Relaxed structures: Fm-3m Ag(111) on R-3 CaSnO3(0001)

4 cells of Ag(111) on 1 of CaSnO3(0001), with [01-1] along [1-210]; the film is strained by −4.7% and −4.7% in the plane and +3.9% along its normal. The learned potential PET-MAD placed the film on the substrate, for up to three pairs of terminations. DFT then relaxed up to 6 Å on each side of the interface, with the rest of the substrate held and the rest of the film rigid, and the same atoms of each slab alone.

The interface (Ag20Ca8O24Sn8), relaxed in r2SCAN+rVV10:
60
Lattice="5.5036 0 0 -2.7518 4.7662 0 0 0 44.8" pbc="T T F"
Ca -2.751 4.766 6.851
O 3.435 0.041 7.518
O 1.07 1.768 7.521
O 3.75 2.955 7.521
Sn 0.001 3.176 8.542
Sn 2.752 1.588 8.757
O -0.977 1.83 9.827
O 1.655 3.001 9.828
O -0.673 4.697 9.829
Ca -2.75 4.765 10.778
Ca 0 3.178 11.655
O 3.876 0.171 12.593
O 0.962 1.324 12.593
O 3.418 3.271 12.593
Sn 2.752 1.589 13.566
Sn 0 0 13.946
O 1.79 0.264 14.92
O 4.38 1.418 14.92
O 2.086 3.084 14.92
Ca 0 3.178 15.857
Ca 2.752 1.589 16.74
O 0.666 1.683 17.677
O -1.628 3.348 17.677
O 0.962 4.502 17.677
Sn 0 0 18.651
Sn 0 3.178 19.031
O -0.666 1.495 20.004
O 1.79 3.442 20.004
O -1.124 4.596 20.004
Ca 2.751 1.589 20.951
Ca 0 0.001 21.804
O 3.452 0.071 22.791
O 1.084 1.745 22.792
O 3.72 2.957 22.792
Sn 0 3.181 23.86
Sn 2.752 1.591 24.074
O -1.03 1.876 25.114
O 1.647 2.944 25.106
O -0.615 4.725 25.114
Ca 0 0.003 25.612
Ag 2.74 0.005 27.969
Ag -1.367 2.368 27.96
Ag 1.391 2.395 27.996
Ag -2.746 4.766 28.466
Ag -0.03 3.19 30.447
Ag 1.368 0.816 30.684
Ag 4.085 0.813 30.665
Ag 2.728 3.167 30.68
Ag -0.023 1.598 33.068
Ag 2.729 1.598 33.068
Ag -1.399 3.981 33.068
Ag 1.353 3.981 33.068
Ag 2.734 0.008 35.504
Ag 5.486 0.008 35.504
Ag 1.358 2.392 35.504
Ag 4.11 2.392 35.504
Ag 1.357 0.803 37.97
Ag 4.109 0.803 37.97
Ag -0.019 3.187 37.97
Ag 2.733 3.187 37.97

The strained slab of Fm-3m Ag(111) alone (Ag20), relaxed in r2SCAN+rVV10:
20
Lattice="5.5036 0 0 -2.7518 4.7662 0 0 0 23.04" pbc="T T F"
Ag 2.727 0.009 6.615
Ag 5.479 0.009 6.62
Ag 1.35 2.392 6.619
Ag 4.102 2.392 6.62
Ag 1.353 0.803 9.087
Ag 4.104 0.805 9.088
Ag -0.024 3.187 9.086
Ag 2.728 3.186 9.086
Ag -0.026 1.601 11.522
Ag 2.726 1.601 11.522
Ag -1.401 3.985 11.522
Ag 1.35 3.985 11.522
Ag 2.731 0.012 13.958
Ag 5.483 0.012 13.958
Ag 1.355 2.395 13.958
Ag 4.107 2.395 13.958
Ag 1.354 0.807 16.425
Ag 4.106 0.807 16.425
Ag -0.022 3.19 16.425
Ag 2.73 3.19 16.425
